Relaxed point defects in CoIr3Ga4 (Im-3m)

Each is one defect in a periodic cell, named by the atoms that it adds and removes. Nearby atoms may have rearranged, and its site needn't be the most stable one. Unless it was free, the lattice is the bulk crystal's, which may come from another functional.

One Ga vacancy (Co8Ga31Ir24, net moment 4 μB), relaxed in r2SCAN:
63
Lattice="5.9971 5.9971 -5.9971 5.9971 5.9971 5.9971 5.9971 -5.9971 5.9971" pbc="T T T"
Ga 4.495 4.495 -4.491
Ir 5.974 5.974 -2.956
Ga 7.519 7.519 -1.624
Ga 7.497 1.498 -1.499
Ga 4.498 4.498 -1.499
Ga 7.496 4.494 -1.495
Ga 1.476 1.476 -1.374
Co 6.01 0.009 0.009
Ir 8.997 0.005 0.005
Ir 3.022 3.022 -0.042
Ir 6 2.987 0.008
Ir 8.992 2.99 0.012
Co 6.006 6.006 0.013
Ir 8.984 6.005 0.003
Ir 8.991 8.991 -0.001
Ga 7.497 -1.499 1.498
Ga 1.476 -1.374 1.476
Ga 4.373 1.522 1.522
Ga 7.496 1.499 1.499
Ga 10.62 1.476 1.476
Ga 4.501 4.501 1.492
Ga 7.495 4.498 1.5
Ga 10.491 4.502 1.499
Ga 7.496 7.496 1.499
Ga 10.495 7.497 1.498
Ir 3.022 -0.042 3.022
Ir 6 0.008 2.987
Ir 8.992 0.012 2.99
Co 3.045 3.045 3.045
Ir 5.996 2.994 2.994
Co 8.983 2.989 2.989
Ir 11.952 3.022 3.022
Ir 6.002 6.002 3
Ir 8.987 6.009 2.995
Ir 12.002 6 2.987
Co 8.987 8.987 2.986
Ir 12.006 8.992 2.99
Ga 4.495 -4.491 4.495
Ga 4.498 -1.499 4.498
Ga 7.496 -1.495 4.494
Ga 4.501 1.492 4.501
Ga 7.495 1.5 4.498
Ga 10.491 1.499 4.502
Ga 4.498 4.498 4.498
Ga 7.504 4.495 4.495
Ga 10.495 4.498 4.498
Ga 13.486 4.501 4.501
Ga 10.499 7.496 4.494
Ir 5.974 -2.956 5.974
Co 6.006 0.013 6.006
Ir 8.984 0.003 6.005
Ir 6.002 3 6.002
Ir 8.987 2.995 6.009
Ir 12.002 2.987 6
Co 5.951 5.951 5.951
Ir 9.038 5.974 5.974
Ga 7.519 -1.624 7.519
Ga 7.496 1.499 7.496
Ga 10.495 1.498 7.497
Ga 10.499 4.494 7.496
Ir 8.991 -0.001 8.991
Co 8.987 2.986 8.987
Ir 12.006 2.99 8.992
